Relaxed structures from a DFT study of the step H* + H* → H2(g) (at two neighbouring atoms of a step's edge (Si-H and Si-H); with very narrow terraces) on H-covered 4H-SiC(000-1) with bilayer steps

They can include metastable forms, forms that only their symmetry keeps from distorting, and reference structures, such as a clean host or a free molecule. Many lattices were held, and may come from another functional. Learned potentials proposed many of the starting structures, and made any amorphous part.

A slab (80 C, 72 H and 80 Si atoms), relaxed in r2SCAN+rVV10 with the first 96 atoms held:
232
Lattice="12.2996 0 0 0 21.3035 0 0 0 18" pbc="T T F"
H 0 0 4.75
H 3.075 0 4.75
H 6.15 0 4.75
H 9.225 0 4.75
H 1.537 2.663 4.75
H 4.612 2.663 4.75
H 7.687 2.663 4.75
H 10.762 2.663 4.75
H 0 5.326 4.75
H 3.075 5.326 4.75
H 6.15 5.326 4.75
H 9.225 5.326 4.75
H 1.537 7.989 4.75
H 4.612 7.989 4.75
H 7.687 7.989 4.75
H 10.762 7.989 4.75
H 0 10.652 4.75
H 3.075 10.652 4.75
H 6.15 10.652 4.75
H 9.225 10.652 4.75
H 1.537 13.315 4.75
H 4.612 13.315 4.75
H 7.687 13.315 4.75
H 10.762 13.315 4.75
H 0 15.978 4.75
H 3.075 15.978 4.75
H 6.15 15.978 4.75
H 9.225 15.978 4.75
H 1.537 18.641 4.75
H 4.612 18.641 4.75
H 7.687 18.641 4.75
H 10.762 18.641 4.75
Si 0 0 6.24
Si 3.075 0 6.24
Si 6.15 0 6.24
Si 9.225 0 6.24
Si 1.537 2.663 6.24
Si 4.612 2.663 6.24
Si 7.687 2.663 6.24
Si 10.762 2.663 6.24
Si 0 5.326 6.24
Si 3.075 5.326 6.24
Si 6.15 5.326 6.24
Si 9.225 5.326 6.24
Si 1.537 7.989 6.24
Si 4.612 7.989 6.24
Si 7.687 7.989 6.24
Si 10.762 7.989 6.24
Si 0 10.652 6.24
Si 3.075 10.652 6.24
Si 6.15 10.652 6.24
Si 9.225 10.652 6.24
Si 1.537 13.315 6.24
Si 4.612 13.315 6.24
Si 7.687 13.315 6.24
Si 10.762 13.315 6.24
Si 0 15.978 6.24
Si 3.075 15.978 6.24
Si 6.15 15.978 6.24
Si 9.225 15.978 6.24
Si 1.537 18.641 6.24
Si 4.612 18.641 6.24
Si 7.687 18.641 6.24
Si 10.762 18.641 6.24
C 0 1.775 6.867
C 3.075 1.775 6.867
C 6.15 1.775 6.867
C 9.225 1.775 6.867
C 1.537 4.438 6.867
C 4.612 4.438 6.867
C 7.687 4.438 6.867
C 10.762 4.438 6.867
C 0 7.101 6.867
C 3.075 7.101 6.867
C 6.15 7.101 6.867
C 9.225 7.101 6.867
C 1.537 9.764 6.867
C 4.612 9.764 6.867
C 7.687 9.764 6.867
C 10.762 9.764 6.867
C 0 12.427 6.867
C 3.075 12.427 6.867
C 6.15 12.427 6.867
C 9.225 12.427 6.867
C 1.537 15.09 6.867
C 4.612 15.09 6.867
C 7.687 15.09 6.867
C 10.762 15.09 6.867
C 0 17.753 6.867
C 3.075 17.753 6.867
C 6.15 17.753 6.867
C 9.225 17.753 6.867
C 1.537 20.416 6.867
C 4.612 20.416 6.867
C 7.687 20.416 6.867
C 10.762 20.416 6.867
Si 1.537 4.441 8.749
Si 4.612 4.441 8.749
Si 7.687 4.441 8.749
Si 10.762 4.441 8.749
Si 3.075 7.102 8.75
Si 9.225 7.102 8.75
Si 1.537 9.76 8.749
Si 4.612 9.76 8.749
Si 7.687 9.76 8.749
Si 10.762 9.76 8.749
Si 0 12.422 8.748
Si 3.075 12.422 8.748
Si 6.15 12.422 8.748
Si 9.225 12.422 8.748
Si 1.537 20.422 8.736
Si 4.612 20.422 8.736
Si 7.687 20.422 8.736
Si 10.762 20.422 8.736
Si 0 1.778 8.752
Si 3.075 1.779 8.752
Si 6.15 1.778 8.752
Si 9.225 1.779 8.752
Si 0 7.102 8.75
Si 6.15 7.102 8.75
Si 1.537 15.089 8.758
Si 4.612 15.089 8.758
Si 7.687 15.089 8.758
Si 10.762 15.089 8.758
Si 0 17.747 8.764
Si 3.075 17.747 8.764
Si 6.15 17.747 8.764
Si 9.225 17.747 8.764
C 1.538 0.889 9.341
C 4.612 0.889 9.341
C 7.688 0.889 9.341
C 10.762 0.889 9.341
C 0 3.554 9.342
C 3.075 3.554 9.342
C 6.15 3.554 9.342
C 9.225 3.554 9.342
C 1.538 6.216 9.334
C 4.612 6.216 9.334
C 7.688 6.216 9.334
C 10.762 6.216 9.334
C 0 19.536 9.318
C 3.075 19.537 9.318
C 6.15 19.536 9.318
C 9.225 19.537 9.318
C 0 8.873 9.381
C 3.075 8.873 9.381
C 6.15 8.873 9.381
C 9.225 8.873 9.381
C 1.538 11.533 9.378
C 4.612 11.533 9.378
C 7.688 11.533 9.378
C 10.762 11.533 9.378
C 0 14.195 9.377
C 3.075 14.195 9.377
C 6.15 14.195 9.377
C 9.225 14.195 9.377
C 1.538 16.867 9.414
C 4.612 16.867 9.414
C 7.688 16.867 9.414
C 10.762 16.867 9.414
H 1.538 0.883 10.444
H 4.612 0.883 10.444
H 7.688 0.883 10.444
H 10.762 0.883 10.444
H 0 3.557 10.445
H 3.075 3.557 10.445
H 6.15 3.558 10.445
H 9.225 3.557 10.445
H 1.538 6.2 10.435
H 4.612 6.2 10.435
H 7.688 6.2 10.435
H 10.762 6.2 10.435
H 0 19.584 10.414
H 3.075 19.584 10.413
H 6.15 19.584 10.413
H 9.225 19.584 10.413
Si 0 8.87 11.261
Si 3.075 8.869 11.261
Si 6.15 8.87 11.261
Si 9.225 8.869 11.261
Si 1.537 11.518 11.267
Si 4.612 11.518 11.268
Si 7.687 11.518 11.267
Si 10.762 11.518 11.268
Si 0 14.175 11.264
Si 3.075 14.175 11.264
Si 6.15 14.175 11.265
Si 9.225 14.175 11.264
Si 1.538 16.845 11.315
Si 4.612 16.845 11.315
Si 7.687 16.845 11.315
Si 10.762 16.845 11.315
H 0 7.469 11.789
H 3.075 7.469 11.789
H 6.15 7.47 11.789
H 9.225 7.469 11.789
C 1.538 9.738 11.867
C 4.612 9.738 11.867
C 7.688 9.738 11.867
C 10.762 9.738 11.867
C 0 12.399 11.863
C 3.075 12.399 11.863
C 6.15 12.399 11.863
C 9.225 12.399 11.863
C 1.538 15.051 11.862
C 4.612 15.051 11.862
C 7.688 15.051 11.862
C 10.762 15.051 11.862
C 0 17.602 12.064
C 3.075 17.602 12.064
C 6.15 17.602 12.064
C 9.225 17.602 12.064
H 0 18.694 12.054
H 3.075 18.694 12.053
H 6.15 18.694 12.053
H 9.225 18.694 12.053
H 1.538 9.74 12.968
H 4.612 9.74 12.968
H 7.688 9.74 12.968
H 10.762 9.74 12.968
H 0 12.407 12.965
H 3.075 12.407 12.965
H 6.15 12.407 12.965
H 9.225 12.407 12.965
H 1.538 15.038 12.964
H 4.612 15.039 12.964
H 7.688 15.039 12.964
H 10.762 15.038 12.964
H 0 17.3 13.122
H 3.075 17.301 13.122
H 6.15 17.3 13.122
H 9.225 17.301 13.122

A slab (80 C, 72 H and 80 Si atoms), relaxed in rev-vdW-DF2 with the first 96 atoms held:
232
Lattice="12.2996 0 0 0 21.3035 0 0 0 18" pbc="T T F"
H 0 0 4.75
H 3.075 0 4.75
H 6.15 0 4.75
H 9.225 0 4.75
H 1.537 2.663 4.75
H 4.612 2.663 4.75
H 7.687 2.663 4.75
H 10.762 2.663 4.75
H 0 5.326 4.75
H 3.075 5.326 4.75
H 6.15 5.326 4.75
H 9.225 5.326 4.75
H 1.537 7.989 4.75
H 4.612 7.989 4.75
H 7.687 7.989 4.75
H 10.762 7.989 4.75
H 0 10.652 4.75
H 3.075 10.652 4.75
H 6.15 10.652 4.75
H 9.225 10.652 4.75
H 1.537 13.315 4.75
H 4.612 13.315 4.75
H 7.687 13.315 4.75
H 10.762 13.315 4.75
H 0 15.978 4.75
H 3.075 15.978 4.75
H 6.15 15.978 4.75
H 9.225 15.978 4.75
H 1.537 18.641 4.75
H 4.612 18.641 4.75
H 7.687 18.641 4.75
H 10.762 18.641 4.75
Si 0 0 6.24
Si 3.075 0 6.24
Si 6.15 0 6.24
Si 9.225 0 6.24
Si 1.537 2.663 6.24
Si 4.612 2.663 6.24
Si 7.687 2.663 6.24
Si 10.762 2.663 6.24
Si 0 5.326 6.24
Si 3.075 5.326 6.24
Si 6.15 5.326 6.24
Si 9.225 5.326 6.24
Si 1.537 7.989 6.24
Si 4.612 7.989 6.24
Si 7.687 7.989 6.24
Si 10.762 7.989 6.24
Si 0 10.652 6.24
Si 3.075 10.652 6.24
Si 6.15 10.652 6.24
Si 9.225 10.652 6.24
Si 1.537 13.315 6.24
Si 4.612 13.315 6.24
Si 7.687 13.315 6.24
Si 10.762 13.315 6.24
Si 0 15.978 6.24
Si 3.075 15.978 6.24
Si 6.15 15.978 6.24
Si 9.225 15.978 6.24
Si 1.537 18.641 6.24
Si 4.612 18.641 6.24
Si 7.687 18.641 6.24
Si 10.762 18.641 6.24
C 0 1.775 6.867
C 3.075 1.775 6.867
C 6.15 1.775 6.867
C 9.225 1.775 6.867
C 1.537 4.438 6.867
C 4.612 4.438 6.867
C 7.687 4.438 6.867
C 10.762 4.438 6.867
C 0 7.101 6.867
C 3.075 7.101 6.867
C 6.15 7.101 6.867
C 9.225 7.101 6.867
C 1.537 9.764 6.867
C 4.612 9.764 6.867
C 7.687 9.764 6.867
C 10.762 9.764 6.867
C 0 12.427 6.867
C 3.075 12.427 6.867
C 6.15 12.427 6.867
C 9.225 12.427 6.867
C 1.537 15.09 6.867
C 4.612 15.09 6.867
C 7.687 15.09 6.867
C 10.762 15.09 6.867
C 0 17.753 6.867
C 3.075 17.753 6.867
C 6.15 17.753 6.867
C 9.225 17.753 6.867
C 1.537 20.416 6.867
C 4.612 20.416 6.867
C 7.687 20.416 6.867
C 10.762 20.416 6.867
Si 1.537 20.422 8.744
Si 4.612 20.422 8.744
Si 7.687 20.422 8.744
Si 10.762 20.422 8.744
Si 0 1.779 8.761
Si 3.075 1.779 8.761
Si 6.15 1.779 8.761
Si 9.225 1.779 8.761
Si 1.537 4.441 8.757
Si 4.612 4.441 8.757
Si 7.687 4.441 8.757
Si 10.762 4.441 8.757
Si 0 7.103 8.757
Si 3.075 7.103 8.757
Si 6.15 7.103 8.757
Si 9.225 7.103 8.757
Si 1.537 9.759 8.759
Si 4.612 9.759 8.759
Si 7.687 9.759 8.759
Si 10.762 9.759 8.759
Si 0 12.421 8.759
Si 3.075 12.421 8.759
Si 6.15 12.421 8.759
Si 9.225 12.421 8.759
Si 1.537 15.089 8.768
Si 4.612 15.089 8.768
Si 7.687 15.089 8.768
Si 10.762 15.089 8.768
Si 0 17.746 8.772
Si 3.075 17.746 8.772
Si 6.15 17.746 8.772
Si 9.225 17.746 8.772
C 1.537 6.216 9.348
C 4.612 6.216 9.348
C 7.687 6.216 9.348
C 10.762 6.216 9.348
C 0 19.536 9.332
C 3.075 19.536 9.332
C 6.15 19.536 9.332
C 9.225 19.536 9.332
C 1.537 0.888 9.356
C 4.612 0.888 9.356
C 7.687 0.888 9.356
C 10.762 0.888 9.356
C 0 3.555 9.357
C 3.075 3.555 9.357
C 6.15 3.555 9.357
C 9.225 3.555 9.357
C 0 8.872 9.398
C 3.075 8.872 9.398
C 6.15 8.872 9.398
C 9.225 8.872 9.398
C 1.537 11.531 9.397
C 4.612 11.531 9.398
C 7.687 11.531 9.398
C 10.762 11.531 9.398
C 0 14.194 9.396
C 3.075 14.194 9.396
C 6.15 14.194 9.396
C 9.225 14.194 9.396
C 1.537 16.867 9.43
C 4.612 16.867 9.43
C 7.687 16.867 9.43
C 10.762 16.867 9.43
H 0 19.588 10.436
H 3.075 19.588 10.436
H 6.15 19.588 10.436
H 9.225 19.588 10.436
H 1.537 0.882 10.468
H 4.612 0.882 10.468
H 7.687 0.882 10.468
H 10.762 0.882 10.468
H 0 3.559 10.469
H 3.075 3.559 10.469
H 6.15 3.559 10.469
H 9.225 3.559 10.469
H 1.537 6.198 10.458
H 4.612 6.198 10.458
H 7.687 6.198 10.458
H 10.762 6.198 10.458
Si 0 8.85 11.287
Si 3.075 8.85 11.287
Si 6.15 8.85 11.287
Si 9.225 8.85 11.287
Si 1.537 11.51 11.295
Si 4.612 11.51 11.295
Si 7.687 11.51 11.295
Si 10.762 11.51 11.295
Si 0 14.177 11.291
Si 3.075 14.177 11.291
Si 6.15 14.177 11.291
Si 9.225 14.177 11.291
Si 1.537 16.857 11.338
Si 4.612 16.857 11.338
Si 7.687 16.857 11.338
Si 10.762 16.857 11.338
H 0 7.434 11.806
H 3.075 7.434 11.806
H 6.15 7.434 11.806
H 9.225 7.434 11.806
C 1.537 9.723 11.902
C 4.612 9.723 11.902
C 7.687 9.723 11.902
C 10.762 9.723 11.902
C 0 12.396 11.899
C 3.075 12.396 11.899
C 6.15 12.396 11.899
C 9.225 12.396 11.899
C 1.537 15.06 11.896
C 4.612 15.06 11.896
C 7.687 15.06 11.896
C 10.762 15.06 11.896
C 0 17.624 12.094
C 3.075 17.625 12.094
C 6.15 17.625 12.094
C 9.225 17.625 12.094
H 0 18.725 12.08
H 3.075 18.725 12.079
H 6.15 18.726 12.079
H 9.225 18.725 12.08
H 1.537 9.727 13.012
H 4.612 9.727 13.012
H 7.687 9.727 13.012
H 10.762 9.727 13.012
H 0 12.405 13.01
H 3.075 12.405 13.01
H 6.15 12.404 13.01
H 9.225 12.405 13.01
H 1.537 15.046 13.007
H 4.612 15.046 13.007
H 7.687 15.046 13.007
H 10.762 15.046 13.007
H 0 17.321 13.16
H 3.075 17.321 13.16
H 6.15 17.321 13.16
H 9.225 17.321 13.16

A slab (80 C, 72 H and 80 Si atoms), relaxed in PBEsol with the first 96 atoms held:
232
Lattice="12.2996 0 0 0 21.3035 0 0 0 18" pbc="T T F"
H 0 0 4.75
H 3.075 0 4.75
H 6.15 0 4.75
H 9.225 0 4.75
H 1.537 2.663 4.75
H 4.612 2.663 4.75
H 7.687 2.663 4.75
H 10.762 2.663 4.75
H 0 5.326 4.75
H 3.075 5.326 4.75
H 6.15 5.326 4.75
H 9.225 5.326 4.75
H 1.537 7.989 4.75
H 4.612 7.989 4.75
H 7.687 7.989 4.75
H 10.762 7.989 4.75
H 0 10.652 4.75
H 3.075 10.652 4.75
H 6.15 10.652 4.75
H 9.225 10.652 4.75
H 1.537 13.315 4.75
H 4.612 13.315 4.75
H 7.687 13.315 4.75
H 10.762 13.315 4.75
H 0 15.978 4.75
H 3.075 15.978 4.75
H 6.15 15.978 4.75
H 9.225 15.978 4.75
H 1.537 18.641 4.75
H 4.612 18.641 4.75
H 7.687 18.641 4.75
H 10.762 18.641 4.75
Si 0 0 6.24
Si 3.075 0 6.24
Si 6.15 0 6.24
Si 9.225 0 6.24
Si 1.537 2.663 6.24
Si 4.612 2.663 6.24
Si 7.687 2.663 6.24
Si 10.762 2.663 6.24
Si 0 5.326 6.24
Si 3.075 5.326 6.24
Si 6.15 5.326 6.24
Si 9.225 5.326 6.24
Si 1.537 7.989 6.24
Si 4.612 7.989 6.24
Si 7.687 7.989 6.24
Si 10.762 7.989 6.24
Si 0 10.652 6.24
Si 3.075 10.652 6.24
Si 6.15 10.652 6.24
Si 9.225 10.652 6.24
Si 1.537 13.315 6.24
Si 4.612 13.315 6.24
Si 7.687 13.315 6.24
Si 10.762 13.315 6.24
Si 0 15.978 6.24
Si 3.075 15.978 6.24
Si 6.15 15.978 6.24
Si 9.225 15.978 6.24
Si 1.537 18.641 6.24
Si 4.612 18.641 6.24
Si 7.687 18.641 6.24
Si 10.762 18.641 6.24
C 0 1.775 6.867
C 3.075 1.775 6.867
C 6.15 1.775 6.867
C 9.225 1.775 6.867
C 1.537 4.438 6.867
C 4.612 4.438 6.867
C 7.687 4.438 6.867
C 10.762 4.438 6.867
C 0 7.101 6.867
C 3.075 7.101 6.867
C 6.15 7.101 6.867
C 9.225 7.101 6.867
C 1.537 9.764 6.867
C 4.612 9.764 6.867
C 7.687 9.764 6.867
C 10.762 9.764 6.867
C 0 12.427 6.867
C 3.075 12.427 6.867
C 6.15 12.427 6.867
C 9.225 12.427 6.867
C 1.537 15.09 6.867
C 4.612 15.09 6.867
C 7.687 15.09 6.867
C 10.762 15.09 6.867
C 0 17.753 6.867
C 3.075 17.753 6.867
C 6.15 17.753 6.867
C 9.225 17.753 6.867
C 1.537 20.416 6.867
C 4.612 20.416 6.867
C 7.687 20.416 6.867
C 10.762 20.416 6.867
Si 1.537 20.422 8.739
Si 4.612 20.422 8.739
Si 7.687 20.422 8.739
Si 10.762 20.422 8.739
Si 0 1.779 8.753
Si 3.075 1.779 8.753
Si 6.15 1.779 8.753
Si 9.225 1.779 8.753
Si 1.537 4.442 8.751
Si 4.612 4.442 8.751
Si 7.687 4.442 8.751
Si 10.762 4.442 8.751
Si 0 7.103 8.751
Si 3.075 7.103 8.751
Si 6.15 7.103 8.751
Si 9.225 7.103 8.751
Si 1.537 9.761 8.752
Si 4.612 9.761 8.752
Si 7.687 9.761 8.752
Si 10.762 9.761 8.752
Si 0 12.421 8.752
Si 3.075 12.421 8.752
Si 6.15 12.421 8.752
Si 9.225 12.421 8.752
Si 1.537 15.088 8.761
Si 4.612 15.088 8.761
Si 7.687 15.088 8.761
Si 10.762 15.088 8.761
Si 0 17.746 8.765
Si 3.075 17.746 8.765
Si 6.15 17.746 8.765
Si 9.225 17.746 8.765
C 1.537 0.889 9.348
C 4.612 0.889 9.348
C 7.687 0.889 9.348
C 10.762 0.889 9.348
C 0 3.555 9.349
C 3.075 3.555 9.349
C 6.15 3.555 9.349
C 9.225 3.555 9.349
C 1.537 6.217 9.341
C 4.612 6.217 9.341
C 7.687 6.217 9.341
C 10.762 6.217 9.341
C 0 19.535 9.325
C 3.075 19.535 9.325
C 6.15 19.535 9.325
C 9.225 19.535 9.325
C 0 8.874 9.384
C 3.075 8.874 9.384
C 6.15 8.874 9.384
C 9.225 8.874 9.384
C 1.537 11.532 9.386
C 4.612 11.532 9.386
C 7.687 11.532 9.386
C 10.762 11.532 9.386
C 0 14.194 9.384
C 3.075 14.194 9.384
C 6.15 14.194 9.384
C 9.225 14.194 9.384
C 1.537 16.865 9.418
C 4.612 16.865 9.418
C 7.687 16.865 9.418
C 10.762 16.865 9.418
H 0 19.575 10.431
H 3.075 19.575 10.431
H 6.15 19.575 10.431
H 9.225 19.575 10.431
H 1.537 0.884 10.459
H 4.612 0.884 10.459
H 7.687 0.884 10.459
H 10.762 0.884 10.459
H 0 3.558 10.46
H 3.075 3.558 10.46
H 6.15 3.558 10.46
H 9.225 3.558 10.46
H 1.537 6.21 10.452
H 4.612 6.21 10.452
H 7.687 6.21 10.452
H 10.762 6.21 10.452
Si 0 8.861 11.265
Si 3.075 8.861 11.265
Si 6.15 8.861 11.265
Si 9.225 8.861 11.265
Si 1.537 11.512 11.278
Si 4.612 11.512 11.278
Si 7.687 11.512 11.278
Si 10.762 11.512 11.278
Si 0 14.173 11.274
Si 3.075 14.173 11.274
Si 6.15 14.173 11.274
Si 9.225 14.173 11.274
Si 1.537 16.846 11.319
Si 4.612 16.846 11.319
Si 7.687 16.846 11.319
Si 10.762 16.846 11.319
H 0 7.44 11.782
H 3.075 7.44 11.782
H 6.15 7.44 11.782
H 9.225 7.44 11.782
C 1.537 9.728 11.884
C 4.612 9.728 11.884
C 7.687 9.728 11.884
C 10.762 9.728 11.884
C 0 12.395 11.88
C 3.075 12.395 11.88
C 6.15 12.395 11.88
C 9.225 12.395 11.88
C 1.537 15.052 11.878
C 4.612 15.052 11.878
C 7.687 15.052 11.878
C 10.762 15.052 11.878
C 0 17.61 12.07
C 3.075 17.61 12.07
C 6.15 17.61 12.07
C 9.225 17.61 12.07
H 0 18.712 12.051
H 3.075 18.712 12.051
H 6.15 18.712 12.051
H 9.225 18.712 12.051
H 1.537 9.728 12.993
H 4.612 9.728 12.993
H 7.687 9.728 12.993
H 10.762 9.728 12.993
H 0 12.404 12.991
H 3.075 12.404 12.991
H 6.15 12.404 12.991
H 9.225 12.404 12.991
H 1.537 15.042 12.988
H 4.612 15.042 12.988
H 7.687 15.042 12.988
H 10.762 15.042 12.988
H 0 17.309 13.137
H 3.075 17.309 13.137
H 6.15 17.309 13.137
H 9.225 17.309 13.137
